Relaxed structures from a DFT study of these cases:
- the reaction O-H* + Hf(MeCp)2Me(OMe) → O-Hf(MeCp)2Me* + MeOH (Hf(MeCp)2Me(OMe) = methoxo(methyl)bis(methylcyclopentadienyl)hafnium) at a full inhibitor layer of (dimethylamino)trimethylsilane (bound by SiMe3(NMe2) + H* → SiC3H9* + C2H7N; 2.5 per nm²), less one molecule per cell, on amorphous HfO2 with 6.7 OH per nm²
- the reaction O-H* + Hf(MeCp)2Me(OMe) → O-Hf(MeCp)2(OMe)* + CH4 (Hf(MeCp)2Me(OMe) = methoxo(methyl)bis(methylcyclopentadienyl)hafnium) at a full inhibitor layer of (dimethylamino)trimethylsilane (bound by SiMe3(NMe2) + H* → SiC3H9* + C2H7N; 2.5 per nm²), less one molecule per cell, on amorphous HfO2 with 6.7 OH per nm²
- methoxo(methyl)bis(methylcyclopentadienyl)hafnium adsorbed on a full inhibitor layer of (dimethylamino)trimethylsilane (bound by SiMe3(NMe2) + H* → SiC3H9* + C2H7N; 2.5 per nm²), less one molecule per cell, on amorphous HfO2 with 6.7 OH per nm²
- the reaction O-[C3H9Si]* + Hf(MeCp)2Me(OMe) → O-Hf(MeCp)2(OMe)* + [C3H9Si]Me (Hf(MeCp)2Me(OMe) = methoxo(methyl)bis(methylcyclopentadienyl)hafnium) at a full inhibitor layer of (dimethylamino)trimethylsilane (bound by SiMe3(NMe2) + H* → SiC3H9* + C2H7N; 2.5 per nm²), less one molecule per cell, on amorphous HfO2 with 6.7 OH per nm²
- the reaction O-[C3H9Si]* + Hf(MeCp)2Me(OMe) → O-Hf(MeCp)2(OMe)* + [C3H9Si]Me (Hf(MeCp)2Me(OMe) = methoxo(methyl)bis(methylcyclopentadienyl)hafnium) at a full inhibitor layer of (dimethylamino)trimethylsilane (bound by SiMe3(NMe2) + H* → SiC3H9* + C2H7N; 2.5 per nm²) on amorphous HfO2 with 6.7 OH per nm²
- the reaction O-H* + Hf(MeCp)2Me(OMe) → O-Hf(MeCp)2Me* + MeOH (Hf(MeCp)2Me(OMe) = methoxo(methyl)bis(methylcyclopentadienyl)hafnium) at a full inhibitor layer of (dimethylamino)trimethylsilane (bound by SiMe3(NMe2) + H* → SiC3H9* + C2H7N; 2.5 per nm²) on amorphous HfO2 with 6.7 OH per nm²
- methoxo(methyl)bis(methylcyclopentadienyl)hafnium adsorbed on a full inhibitor layer of (dimethylamino)trimethylsilane (bound by SiMe3(NMe2) + H* → SiC3H9* + C2H7N; 2.5 per nm²) on amorphous HfO2 with 6.7 OH per nm²
- the reaction O-H* + Hf(MeCp)2Me(OMe) → O-Hf(MeCp)2(OMe)* + CH4 (Hf(MeCp)2Me(OMe) = methoxo(methyl)bis(methylcyclopentadienyl)hafnium) at a full inhibitor layer of (dimethylamino)trimethylsilane (bound by SiMe3(NMe2) + H* → SiC3H9* + C2H7N; 2.5 per nm²) on amorphous HfO2 with 6.7 OH per nm²

They can include metastable forms and reference structures, such as a clean host or a free molecule. Learned potentials proposed many of the starting structures, and made any amorphous part.

A slab (C22H54Hf29O63Si3), relaxed in r2SCAN+rVV10 with the first 49 atoms held:
171
Lattice="11.0452 0 0 -0.3012 10.8186 0 0 0 32.5" pbc="T T F"
H 3.936 6.808 6
O 4.147 7.473 6.655
H 0.503 1.544 7.021
H 2.618 3.776 7.005
O 1.034 0.885 7.479
O 1.971 3.436 7.627
H 6.892 8.544 7.691
O 1.544 9.102 7.869
O 9.528 8.735 8.066
Hf 3.057 7.979 8.209
H 4.377 10.627 8.22
O 2.018 6.307 8.3
O 4.565 9.685 8.312
O 6.901 8.257 8.61
Hf -0.088 9.996 8.559
O 10.165 4.413 8.75
Hf 2.333 1.742 8.914
O 4.261 1.958 8.916
Hf 1.026 4.792 8.981
H 6.879 6.044 8.958
O 9.872 0.572 9.287
O 6.962 5.309 9.578
O 7.571 2.533 9.751
Hf 8.725 8.243 9.782
O 1.72 0.124 9.932
Hf 5.617 9.168 10.042
O 1.548 3.061 10.13
Hf 8.717 4.309 10.109
O 3.958 7.954 10.117
Hf 5.618 2.347 10.356
O 9.403 6.454 10.389
O 10.53 9.066 10.431
O 5.564 0.263 10.567
Hf 8.797 1.012 10.78
O 7.66 9.826 10.836
O 0.983 5.385 10.872
O 5.046 4.194 10.951
O 6.887 7.56 10.973
O 9.74 2.813 11.216
Hf 6.206 5.764 11.69
O 1.466 8.172 11.661
Hf 0.733 10.249 11.7
Hf -0.152 6.857 11.828
Hf 0.517 3.438 11.92
O 7.726 4.499 11.956
O 4.279 2.079 12.061
O 6.846 1.814 12.203
Hf 3.387 7.977 12.179
O 5.192 9.052 12.168
O 9.986 0.19 12.234
O 1.008 1.513 12.363
O 4.136 6.118 12.375
Hf 5.196 0.308 12.635
O 10.288 5.038 12.596
O 2.78 10.202 12.559
Hf 4.028 3.935 12.773
O 9.366 8.119 12.794
Hf 7.333 8.633 12.805
O 2.07 4.087 13.237
O 6.725 6.837 13.471
O 6.683 10.441 13.537
Hf 7.445 3.187 13.597
O 5.772 4.328 13.573
O 0.421 9.911 13.723
O 0.392 6.919 13.871
Hf 10.724 1.049 13.965
O -0.082 3.129 14.23
O 3.011 8.155 14.242
O 8.809 1.733 14.276
O 4.433 0.194 14.519
Hf 10.32 5.162 14.567
Hf 10.072 8.594 14.725
Hf 2.25 10.146 14.717
O 8.349 4.662 14.845
O 3.823 2.997 14.852
O 7.868 8.68 14.936
O 6.475 1.957 14.991
O 1.523 1.193 15.058
Hf 7.847 0.18 15.187
Hf 1.838 3.215 15.152
H 5.431 5.018 15.215
O 9.552 10.519 15.346
Hf 1.87 6.999 15.42
Hf 7.471 6.483 15.47
O 9.561 6.807 15.564
O 0.975 5.069 15.662
O 0.975 8.706 15.876
Hf 4.816 1.576 15.961
O 5.726 5.424 16.053
O 3.235 6.314 16.609
O 3.393 0.065 16.67
O 6.523 0.228 16.8
H 5.29 8.224 16.882
H 10.702 1.519 17.169
O 2.433 3.324 17.196
H 2.769 0.219 17.387
O 7.567 6.755 17.4
H 8.554 8.91 17.548
H 0.868 0.322 17.574
O 4.952 2.891 17.597
Hf 4.092 4.938 17.724
C 0.409 1.25 17.917
H 5.865 2.977 17.906
H 6.864 6.359 17.944
H 0.762 6.636 17.905
C 5.216 8.641 17.889
H 8.403 4.013 17.991
H 10.605 4.239 17.954
H 4.199 9.016 17.997
Si 6.393 10.047 18.145
H 7.462 2.537 18.174
H 2.245 8.871 18.203
C 8.199 9.615 18.298
H 8.825 10.512 18.288
Si 1.446 2.73 18.418
H 5.363 7.825 18.596
C 7.91 3.37 18.725
C 0.726 7.336 18.726
H 10.902 1.005 18.832
C 0.191 4.02 18.818
O 5.757 5.255 18.819
C 1.522 8.489 18.905
H 0.7 4.93 19.104
H 8.681 2.911 19.347
O 3.071 5.518 19.302
H 8.361 9.12 19.262
H 5.221 0.581 19.631
H 10.592 3.716 19.642
C 6.247 0.205 19.663
H 3.188 1.455 19.657
H 6.912 1.059 19.79
Si 6.786 4.442 19.798
C 2.478 2.253 19.891
C -0.087 7.19 19.864
H 10.258 6.394 20.041
H 8.159 6.468 20.084
C 1.15 9.078 20.137
H 3.035 3.108 20.277
H 5.295 2.581 20.532
H 5.396 6.876 20.497
H 4.163 9.265 20.493
Hf 2.326 6.825 20.587
H 1.571 9.983 20.552
H 6.044 10.402 20.557
H 1.822 1.897 20.691
C 7.848 5.651 20.739
C 0.166 8.272 20.747
C 5.854 3.379 21.016
H 8.744 5.166 21.136
C 4.699 7.235 21.237
C 4.026 8.479 21.216
H 0.505 4.758 21.325
H 5.137 3.986 21.569
H 7.305 6.079 21.585
H 6.534 2.918 21.739
C 1.224 5.35 21.893
H 9.67 9.234 21.88
C 10.496 8.532 22.032
H 1.937 4.651 22.346
C 4.2 6.499 22.33
C 3.147 8.512 22.33
H 10.071 7.613 22.437
H 4.482 5.498 22.616
H 2.507 9.335 22.612
H 0.671 5.816 22.715
H 0.109 8.967 22.788
C 3.248 7.292 23.021
C 2.578 6.943 24.307
H 2.437 5.868 24.406
H 1.602 7.423 24.396
H 3.188 7.278 25.151

A slab (C23H58Hf29O64Si3), relaxed in r2SCAN+rVV10 with the first 49 atoms held:
177
Lattice="11.0452 0 0 -0.3012 10.8186 0 0 0 32.5" pbc="T T F"
H 3.936 6.808 6
O 4.147 7.473 6.655
H 0.503 1.544 7.021
H 2.618 3.776 7.005
O 1.034 0.885 7.479
O 1.971 3.436 7.627
H 6.892 8.544 7.691
O 1.544 9.102 7.869
O 9.528 8.735 8.066
Hf 3.057 7.979 8.209
H 4.377 10.627 8.22
O 2.018 6.307 8.3
O 4.565 9.685 8.312
O 6.901 8.257 8.61
Hf -0.088 9.996 8.559
O 10.165 4.413 8.75
Hf 2.333 1.742 8.914
O 4.261 1.958 8.916
Hf 1.026 4.792 8.981
H 6.879 6.044 8.958
O 9.872 0.572 9.287
O 6.962 5.309 9.578
O 7.571 2.533 9.751
Hf 8.725 8.243 9.782
O 1.72 0.124 9.932
Hf 5.617 9.168 10.042
O 1.548 3.061 10.13
Hf 8.717 4.309 10.109
O 3.958 7.954 10.117
Hf 5.618 2.347 10.356
O 9.403 6.454 10.389
O 10.53 9.066 10.431
O 5.564 0.263 10.567
Hf 8.797 1.012 10.78
O 7.66 9.826 10.836
O 0.983 5.385 10.872
O 5.046 4.194 10.951
O 6.887 7.56 10.973
O 9.74 2.813 11.216
Hf 6.206 5.764 11.69
O 1.466 8.172 11.661
Hf 0.733 10.249 11.7
Hf -0.152 6.857 11.828
Hf 0.517 3.438 11.92
O 7.726 4.499 11.956
O 4.279 2.079 12.061
O 6.846 1.814 12.203
Hf 3.387 7.977 12.179
O 5.192 9.052 12.168
O 9.979 0.18 12.245
O 1.002 1.51 12.356
O 4.148 6.12 12.375
Hf 5.173 0.31 12.632
O 10.303 5.042 12.619
O 2.789 10.182 12.561
O 9.381 8.114 12.747
Hf 4.036 3.933 12.787
Hf 7.35 8.702 12.763
O 2.074 4.074 13.244
O 6.722 6.891 13.474
O 6.644 10.471 13.52
Hf 7.454 3.173 13.6
O 5.788 4.347 13.565
O 0.436 9.91 13.729
O 0.357 6.936 13.926
Hf 10.74 1.052 13.978
O 8.811 1.708 14.261
O -0.079 3.128 14.256
O 2.995 8.124 14.252
O 4.403 0.269 14.505
Hf 10.287 5.164 14.591
Hf 10.065 8.6 14.693
Hf 2.267 10.134 14.735
O 8.334 4.638 14.824
O 7.942 8.804 14.803
O 3.844 3.022 14.863
O 6.463 1.97 14.994
O 1.564 1.196 15.051
Hf 7.865 0.146 15.172
Hf 1.853 3.217 15.173
H 5.573 4.736 15.3
Hf 7.328 6.54 15.377
O 9.598 10.542 15.378
O 9.415 6.829 15.541
Hf 1.875 6.996 15.481
O 0.966 5.066 15.689
O 0.997 8.714 15.915
Hf 4.828 1.586 15.988
O 5.798 5.269 16.087
O 3.246 6.322 16.704
O 3.205 10.785 16.661
O 6.622 0.263 16.848
O 6.665 7.656 16.86
H 10.936 1.326 17.162
H 8.887 2.121 17.23
O 2.526 3.241 17.207
H 8.006 4.692 17.349
H 10.587 6.746 17.442
H 1.16 0.18 17.501
H 6.144 7.173 17.516
H 2.881 10.562 17.538
O 5.123 2.959 17.602
H 6.067 3.147 17.691
H 9.247 9.994 17.749
Hf 4.143 4.943 17.781
H 8.605 6.316 17.764
C 0.645 1.051 17.9
C 8.39 1.978 18.198
C 8.395 5.321 18.153
H 1.139 6.684 18.248
H 7.959 8.851 18.163
Si 7.447 0.366 18.302
H -0.106 4.047 18.325
C 0.121 7.073 18.298
H 0.131 8.16 18.321
H 7.761 2.85 18.355
C 8.401 9.815 18.418
Si 1.703 2.485 18.464
H 9.343 4.9 18.478
H 2.331 8.384 18.612
H 0.091 0.733 18.79
O 5.711 5.625 18.813
H 9.168 2.032 18.961
H 4.891 7.889 19.14
H 3.559 1.033 19.248
C 0.478 3.679 19.173
H 10.72 6.677 19.206
O 3.145 5.268 19.439
H 8.803 9.771 19.435
Si 7.165 5.505 19.535
C 2.793 8.48 19.581
C 6.284 0.404 19.74
H 5.672 1.306 19.721
C 2.918 1.796 19.692
H 0.924 4.539 19.662
H 5.313 10.362 19.754
H 10.83 3.185 19.86
C 4.157 8.213 19.859
H 3.561 2.571 20.109
H 7.04 7.925 20.122
H 6.732 3.163 20.332
H 8.661 7.296 20.34
H 0.528 10.221 20.445
H 2.382 1.32 20.516
C 7.603 7.064 20.487
H 0.05 8.533 20.589
H 6.847 0.402 20.678
C 7.286 4.03 20.694
H 8.334 3.727 20.778
C 2.16 8.88 20.783
C 0.738 9.287 20.973
Hf 2.922 6.365 21.08
C 4.372 8.429 21.233
H 10.167 5.413 21.29
O 0.99 6.24 21.252
H 4.547 3.661 21.494
H 7.439 6.981 21.563
H 1.273 3.318 21.718
H 6.93 4.246 21.701
H 5.31 8.329 21.755
C 3.134 8.826 21.803
C 10.862 5.966 21.937
H 0.519 9.443 22.031
C 4.132 4.408 22.152
H 5.773 5.913 22.269
H 10.361 6.89 22.252
C 4.782 5.601 22.549
C 1.841 3.273 22.649
H 2.324 2.296 22.691
C 2.855 4.367 22.753
H -0.006 5.356 22.831
H 2.955 9.072 22.84
C 3.913 6.293 23.425
H 1.131 3.331 23.475
C 2.728 5.546 23.534
H 4.121 7.232 23.912
H 1.858 5.818 24.114

A slab (C22H54Hf29O64Si3), relaxed in r2SCAN+rVV10 with the first 49 atoms held:
172
Lattice="11.0452 0 0 -0.3012 10.8186 0 0 0 32.5" pbc="T T F"
H 3.936 6.808 6
O 4.147 7.473 6.655
H 0.503 1.544 7.021
H 2.618 3.776 7.005
O 1.034 0.885 7.479
O 1.971 3.436 7.627
H 6.892 8.544 7.691
O 1.544 9.102 7.869
O 9.528 8.735 8.066
Hf 3.057 7.979 8.209
H 4.377 10.627 8.22
O 2.018 6.307 8.3
O 4.565 9.685 8.312
O 6.901 8.257 8.61
Hf -0.088 9.996 8.559
O 10.165 4.413 8.75
Hf 2.333 1.742 8.914
O 4.261 1.958 8.916
Hf 1.026 4.792 8.981
H 6.879 6.044 8.958
O 9.872 0.572 9.287
O 6.962 5.309 9.578
O 7.571 2.533 9.751
Hf 8.725 8.243 9.782
O 1.72 0.124 9.932
Hf 5.617 9.168 10.042
O 1.548 3.061 10.13
Hf 8.717 4.309 10.109
O 3.958 7.954 10.117
Hf 5.618 2.347 10.356
O 9.403 6.454 10.389
O 10.53 9.066 10.431
O 5.564 0.263 10.567
Hf 8.797 1.012 10.78
O 7.66 9.826 10.836
O 0.983 5.385 10.872
O 5.046 4.194 10.951
O 6.887 7.56 10.973
O 9.74 2.813 11.216
Hf 6.206 5.764 11.69
O 1.466 8.172 11.661
Hf 0.733 10.249 11.7
Hf -0.152 6.857 11.828
Hf 0.517 3.438 11.92
O 7.726 4.499 11.956
O 4.279 2.079 12.061
O 6.846 1.814 12.203
Hf 3.387 7.977 12.179
O 5.192 9.052 12.168
O 9.963 0.173 12.256
O 0.993 1.5 12.358
O 4.141 6.124 12.373
Hf 5.174 0.316 12.639
O 10.302 5.041 12.621
O 2.784 10.183 12.566
Hf 4.029 3.94 12.776
O 9.39 8.102 12.761
Hf 7.359 8.705 12.759
O 2.063 4.085 13.218
O 6.73 6.899 13.467
O 6.637 10.463 13.539
Hf 7.431 3.175 13.618
O 5.785 4.372 13.557
O 0.433 9.89 13.737
O 0.378 6.91 13.922
Hf 10.719 1.038 13.98
O -0.086 3.116 14.241
O 8.79 1.709 14.298
O 3.004 8.129 14.253
O 4.385 0.285 14.508
Hf 10.3 5.151 14.597
Hf 10.083 8.591 14.713
Hf 2.27 10.126 14.736
O 3.841 3.037 14.779
O 8.346 4.652 14.83
O 7.951 8.784 14.805
O 1.544 1.171 15.04
O 6.406 1.989 14.989
Hf 1.852 3.193 15.131
Hf 7.84 0.153 15.193
H 5.642 4.797 15.253
Hf 7.386 6.596 15.364
Hf 1.898 6.961 15.45
O 9.583 10.534 15.386
O 9.464 6.822 15.582
O 0.989 5.026 15.7
O 0.981 8.641 15.94
Hf 4.737 1.63 15.994
O 5.874 5.301 16.063
O 3.274 6.26 16.66
O 3.2 10.746 16.653
O 6.6 0.325 16.862
O 6.726 7.69 16.862
O 2.665 2.935 17.075
H 11.004 1.023 17.2
H 8.825 2.243 17.295
O 5.245 3.034 17.543
H 6.193 3.215 17.475
H 2.809 10.561 17.512
H 6.256 7.197 17.551
Hf 4.333 4.999 17.739
H 8.645 5.049 17.776
H 9.207 10.083 17.799
H 0.878 10.743 17.796
H 10.756 3.67 17.938
C 0.68 0.872 18.003
H 8.876 6.776 18.078
H 7.893 8.961 18.179
Si 7.393 0.465 18.324
C 8.341 2.085 18.267
H 1.661 7.951 18.314
Si 1.735 2.376 18.358
C 8.345 9.916 18.449
H 7.735 2.967 18.477
C 8.721 5.811 18.56
C 0.477 3.694 18.718
H 0.903 4.693 18.745
O 5.851 5.795 18.739
H 4.326 7.925 18.725
H 0.097 0.726 18.92
H 9.14 2.084 19.012
H 9.623 5.58 19.133
C 2.17 8.179 19.24
O 3.236 5.13 19.36
H 3.356 0.923 19.528
C 3.571 8.163 19.46
H 8.721 9.861 19.473
C 6.2 0.451 19.741
H -0.037 3.517 19.667
Si 7.211 5.835 19.657
H 5.216 10.421 19.683
H 5.603 1.364 19.754
C 2.863 1.873 19.751
H 3.625 2.624 19.949
H 10.544 8.134 19.939
H 6.72 8.222 20.097
C 1.531 8.568 20.439
H -0.206 9.801 20.43
H 6.424 3.653 20.583
H 8.178 3.763 20.644
C 7.264 7.441 20.634
C 0.067 8.761 20.628
H 6.738 0.386 20.691
H 2.288 1.718 20.667
H 8.296 7.788 20.728
C 7.257 4.329 20.792
C 3.798 8.502 20.808
Hf 2.646 6.252 20.884
O 0.739 5.843 20.96
H 4.759 8.571 21.294
H 9.84 6.29 21.45
C 2.534 8.743 21.414
H 10.251 4.572 21.457
H 4.276 3.606 21.645
H 6.852 7.375 21.642
H 10.804 8.524 21.648
C 10.635 5.574 21.687
H 1.106 3.241 21.927
H 7.205 4.591 21.851
H 5.519 5.943 22.055
C 3.88 4.444 22.196
C 4.535 5.683 22.4
H 2.362 9.033 22.441
C 2.62 4.489 22.822
H 10.812 5.618 22.77
C 1.619 3.38 22.88
H 2.109 2.438 23.132
C 3.683 6.495 23.183
C 2.496 5.773 23.419
H 3.9 7.492 23.529
H 0.86 3.578 23.637
H 1.64 6.126 23.976

A slab (C9H38Hf28O63Si3), relaxed in r2SCAN+rVV10 with the first 49 atoms held:
141
Lattice="11.0452 0 0 -0.3012 10.8186 0 0 0 30" pbc="T T F"
H 3.936 6.808 6
O 4.147 7.473 6.655
H 0.503 1.544 7.021
H 2.618 3.776 7.005
O 1.034 0.885 7.479
O 1.971 3.436 7.627
H 6.892 8.544 7.691
O 1.544 9.102 7.87
O 9.528 8.735 8.066
Hf 3.057 7.979 8.209
H 4.377 10.627 8.22
O 2.018 6.307 8.3
O 4.565 9.685 8.312
O 6.901 8.257 8.61
Hf -0.088 9.996 8.559
O 10.165 4.413 8.75
Hf 2.333 1.742 8.914
O 4.261 1.958 8.916
Hf 1.026 4.792 8.981
H 6.879 6.044 8.958
O 9.872 0.572 9.287
O 6.962 5.309 9.578
O 7.571 2.533 9.751
Hf 8.725 8.243 9.782
O 1.72 0.124 9.932
Hf 5.617 9.168 10.042
O 1.548 3.061 10.13
Hf 8.717 4.309 10.109
O 3.958 7.954 10.117
Hf 5.618 2.347 10.356
O 9.403 6.454 10.389
O 10.53 9.066 10.431
O 5.564 0.263 10.567
Hf 8.797 1.012 10.78
O 7.66 9.826 10.836
O 0.983 5.385 10.872
O 5.046 4.194 10.951
O 6.887 7.56 10.973
O 9.74 2.813 11.216
Hf 6.206 5.764 11.69
O 1.466 8.172 11.661
Hf 0.733 10.249 11.7
Hf -0.152 6.857 11.828
Hf 0.517 3.438 11.92
O 7.726 4.499 11.956
O 4.279 2.079 12.061
O 6.846 1.814 12.203
Hf 3.387 7.977 12.179
O 5.192 9.052 12.168
O 9.969 0.181 12.262
O 4.183 6.126 12.35
O 1.001 1.496 12.353
Hf 5.173 0.304 12.637
O 10.288 5.047 12.601
O 2.786 10.191 12.568
Hf 7.388 8.705 12.742
Hf 4.04 3.955 12.814
O 9.405 8.108 12.789
O 2.07 4.015 13.152
O 6.758 6.888 13.473
O 6.713 10.473 13.462
Hf 7.487 3.153 13.582
O 5.805 4.31 13.605
O 0.444 9.916 13.735
O 0.366 6.894 13.933
Hf 10.795 1.075 13.999
O -0.057 3.167 14.215
O 2.991 8.098 14.243
O 8.864 1.753 14.29
Hf 10.216 5.168 14.587
O 4.215 10.813 14.551
Hf 10.135 8.609 14.75
O 3.854 2.777 14.824
O 8.287 4.679 14.833
O 7.934 8.79 14.838
Hf 2.255 10.067 14.76
O 6.495 1.877 14.955
H 5.785 4.805 15.008
Hf 7.905 0.165 15.129
O 1.549 1.245 15.095
Hf 1.867 3.361 15.117
O 3.215 5.22 15.163
Hf 7.381 6.685 15.371
Hf 1.901 6.816 15.393
O 9.618 10.542 15.403
O 9.425 6.854 15.621
O 0.753 5.052 15.807
Hf 4.825 1.454 15.91
O 5.887 5.251 15.922
O 0.986 8.641 15.872
O 3.101 10.794 16.68
O 6.718 0.136 16.841
O 6.408 7.643 16.82
H 6.309 8.599 16.79
Hf 4.18 4.865 16.961
O 2.53 3.447 17.194
O 2.892 6.586 17.245
H 2.75 0.143 17.367
O 5.12 2.923 17.429
H 0.732 1.003 17.547
H 6.034 3.061 17.7
H 8.72 2.128 17.879
H 7.706 4.783 17.942
H 10.465 4.028 17.977
H 3.041 7.154 18.003
H 9.131 9.934 18.101
Si 7.242 0.189 18.425
H 8.081 6.45 18.375
H 7.894 8.703 18.389
C 1.051 1.331 18.541
Si 1.66 3.103 18.581
H 0.466 5.28 18.627
C 8.101 1.829 18.733
C 0.185 4.229 18.728
O 4.875 5.491 18.695
C 8.236 9.694 18.685
C 7.77 5.486 18.78
H 1.801 0.631 18.924
H 7.434 2.659 18.968
H 0.188 1.236 19.207
H 4.847 9.96 19.223
H 5.089 0.9 19.371
H 8.57 5.13 19.433
C 5.73 0.023 19.5
H 8.773 1.736 19.591
H 10.773 4.088 19.712
Si 6.146 5.653 19.708
H 8.534 9.655 19.737
H 6.11 8.106 19.803
H 3.669 2.737 19.987
C 2.757 3.333 20.064
H 3.059 4.373 20.191
H 6.018 3.312 20.604
C 6.081 7.314 20.551
H 5.683 10.763 20.56
H 2.224 3.019 20.966
C 6.065 4.319 21.025
H 5.165 7.429 21.136
H 6.93 7.458 21.224
H 5.185 4.444 21.659
H 6.948 4.368 21.669

A slab (C23H58Hf29O64Si3), relaxed in r2SCAN+rVV10 with the first 49 atoms held:
177
Lattice="11.0452 0 0 -0.3012 10.8186 0 0 0 32.5" pbc="T T F"
H 3.936 6.808 6
O 4.147 7.473 6.655
H 0.503 1.544 7.021
H 2.618 3.776 7.005
O 1.034 0.885 7.479
O 1.971 3.436 7.627
H 6.892 8.544 7.691
O 1.544 9.102 7.869
O 9.528 8.735 8.066
Hf 3.057 7.979 8.209
H 4.377 10.627 8.22
O 2.018 6.307 8.3
O 4.565 9.685 8.312
O 6.901 8.257 8.61
Hf -0.088 9.996 8.559
O 10.165 4.413 8.75
Hf 2.333 1.742 8.914
O 4.261 1.958 8.916
Hf 1.026 4.792 8.981
H 6.879 6.044 8.958
O 9.872 0.572 9.287
O 6.962 5.309 9.578
O 7.571 2.533 9.751
Hf 8.725 8.243 9.782
O 1.72 0.124 9.932
Hf 5.617 9.168 10.042
O 1.548 3.061 10.13
Hf 8.717 4.309 10.109
O 3.958 7.954 10.117
Hf 5.618 2.347 10.356
O 9.403 6.454 10.389
O 10.53 9.066 10.431
O 5.564 0.263 10.567
Hf 8.797 1.012 10.78
O 7.66 9.826 10.836
O 0.983 5.385 10.872
O 5.046 4.194 10.951
O 6.887 7.56 10.973
O 9.74 2.813 11.216
Hf 6.206 5.764 11.69
O 1.466 8.172 11.661
Hf 0.733 10.249 11.7
Hf -0.152 6.857 11.828
Hf 0.517 3.438 11.92
O 7.726 4.499 11.956
O 4.279 2.079 12.061
O 6.846 1.814 12.203
Hf 3.387 7.977 12.179
O 5.192 9.052 12.168
O 9.976 0.183 12.259
O 1.007 1.499 12.346
O 4.185 6.13 12.355
Hf 5.178 0.305 12.636
O 10.284 5.046 12.611
O 2.791 10.184 12.573
Hf 7.387 8.711 12.739
Hf 4.038 3.95 12.81
O 9.412 8.109 12.778
O 2.063 4.06 13.159
O 6.76 6.9 13.478
O 6.701 10.469 13.473
Hf 7.457 3.166 13.598
O 5.789 4.331 13.638
O 0.452 9.912 13.728
O 0.359 6.881 13.941
Hf 10.797 1.077 13.992
O -0.049 3.162 14.214
O 2.99 8.083 14.245
O 8.858 1.768 14.279
O 4.513 0.044 14.545
Hf 10.2 5.156 14.6
O 3.83 2.767 14.694
Hf 10.141 8.613 14.738
Hf 2.268 10.073 14.745
O 7.96 8.801 14.82
O 8.267 4.683 14.859
O 6.486 1.868 15.004
Hf 7.912 0.174 15.133
O 1.581 1.234 15.066
Hf 1.869 3.365 15.11
H 5.714 4.915 15.143
O 3.188 5.183 15.271
Hf 7.384 6.74 15.386
Hf 1.886 6.813 15.386
O 9.631 10.552 15.379
O 9.428 6.86 15.621
O 0.726 5.016 15.845
Hf 4.751 1.542 15.885
O 0.982 8.645 15.873
O 5.828 5.404 16.018
O 3.168 10.76 16.658
O 6.492 7.774 16.831
O 6.94 0.079 16.946
H 6.524 8.737 16.889
H 8.967 2.32 17.007
H 6.234 3.312 17.132
Hf 4.124 4.917 17.102
O 2.706 3.248 17.159
O 2.838 6.665 17.232
O 5.308 3.081 17.277
H 0.056 1.689 17.447
H 2.616 10.804 17.442
H 1.085 0.295 17.504
H 9.556 9.997 17.771
C 8.57 2.16 18.016
C 0.82 1.197 18.052
H 8.477 5.058 18.055
H 0.005 5.792 18.104
H 2.662 7.076 18.081
H 7.819 2.931 18.198
H 7.875 6.713 18.191
H 4.608 8.184 18.153
Si 7.801 0.469 18.317
Si 2.145 2.426 18.516
H 10.824 7.488 18.509
H 2.135 9.088 18.504
H 8.34 8.981 18.552
C 8.803 9.97 18.561
H 9.383 2.353 18.721
C 8.094 5.806 18.758
H 4.099 0.822 18.892
C -0.093 6.489 18.94
H 0.33 0.892 18.982
O 4.284 5.361 19.017
H 7.145 5.446 19.155
C 4.644 8.328 19.222
H 0.398 3.955 19.27
C 3.595 1.651 19.389
H 4.34 2.432 19.54
H 0.837 6.466 19.512
H 9.314 10.09 19.519
H 6.749 7.786 19.649
C 2.214 9.12 19.594
C 1.326 3.578 19.698
C 6.779 0.655 19.857
H 6.266 1.617 19.869
H 1.94 10.126 19.92
H 1.928 4.435 19.995
Si 9.461 6.111 20.002
C 5.793 8.108 20.022
H 1.457 8.44 19.982
C 3.593 8.764 20.049
H 5.737 10.688 19.995
H 3.283 1.286 20.372
H 9.549 3.66 20.539
H 1.065 3.023 20.604
H 6.432 4.013 20.558
H 7.451 0.63 20.721
Hf 4.301 6.301 20.757
H 8.311 8.18 20.948
C 9.603 4.592 21.103
H 10.052 8.264 21.088
C 9.199 7.587 21.164
O 2.397 6.329 21.258
C 5.879 4.443 21.379
C 5.458 8.446 21.356
C 4.098 8.818 21.379
H 4.059 3.159 21.478
H 10.535 4.579 21.671
H 8.776 4.586 21.818
C 4.624 3.997 21.855
H 1.38 8.01 21.924
H 7.145 6.159 22.012
C 6.249 5.574 22.134
H 0.579 6.455 22.197
C 1.553 6.955 22.176
H 9.138 7.263 22.206
H 6.12 8.421 22.207
H 3.538 9.11 22.256
C 4.236 4.811 22.942
C 5.221 5.808 23.093
H 2.13 4.492 23.19
H 1.966 6.93 23.191
C 3.036 4.578 23.794
H 5.209 6.595 23.834
H 3.152 3.643 24.349
H 2.892 5.377 24.521
